Relaxed crystal structures

Ti2Nb2C3 (C2/m), relaxed in r2SCAN:
{"group": "C2/m", "cell": {"a": 10.197, "b": 3.117, "c": 5.385, "beta": 99.63}, "sites": [["Ti", "4i", 0.3736, 0, 0.1104], ["Nb", "4i", 0.1315, 0, 0.3657], ["C", "2a", 0, 0, 0], ["C", "4i", 0.25, 0, 0.7535]]}

Ti2Nb2C3 (R-3m), relaxed in r2SCAN:
{"group": "R-3m", "cell": {"a": 3.114, "c": 29.644}, "sites": [["Ti", "6c", 0, 0, 0.2929], ["Nb", "6c", 0, 0, 0.1245], ["C", "3a", 0, 0, 0], ["C", "6c", 0, 0, 0.4181]]}

Ti5Si2C3 (R-3m), relaxed in r2SCAN:
{"group": "R-3m", "cell": {"a": 3.061, "c": 45.648}, "sites": [["Ti", "3a", 0, 0, 0], ["Ti", "6c", 0, 0, 0.1921], ["Ti", "6c", 0, 0, 0.2809], ["Si", "6c", 0, 0, 0.0968], ["C", "3b", 0, 0, 0.5], ["C", "6c", 0, 0, 0.3614]]}

Ti3GaC2 (P63/mmc), relaxed in r2SCAN:
{"group": "P6_3/mmc", "cell": {"a": 3.078, "c": 18.258}, "sites": [["Ti", "2a", 0, 0, 0], ["Ti", "4f", "1/3", "2/3", 0.1294], ["Ga", "2b", 0, 0, 0.25], ["C", "4f", "1/3", "2/3", 0.5708]]}

Ti3SnC2 (P63/mmc), relaxed in r2SCAN:
{"group": "P6_3/mmc", "cell": {"a": 3.138, "c": 18.691}, "sites": [["Ti", "2a", 0, 0, 0], ["Ti", "4f", "1/3", "2/3", 0.1243], ["Sn", "2b", 0, 0, 0.25], ["C", "4f", "1/3", "2/3", 0.5684]]}

Ti2V2C3 (C2/m), relaxed in r2SCAN:
{"group": "C2/m", "cell": {"a": 10.061, "b": 3.022, "c": 5.117, "beta": 104.01}, "sites": [["Ti", "4i", 0.3806, 0, 0.1327], ["V", "4i", 0.1425, 0, 0.352], ["C", "2a", 0, 0, 0], ["C", "4i", 0.2478, 0, 0.7437]]}

Ti2V2C3 (R-3m), relaxed in r2SCAN:
{"group": "R-3m", "cell": {"a": 2.992, "c": 28.365}, "sites": [["Ti", "6c", 0, 0, 0.2901], ["V", "6c", 0, 0, 0.1275], ["C", "3a", 0, 0, 0], ["C", "6c", 0, 0, 0.4244]]}
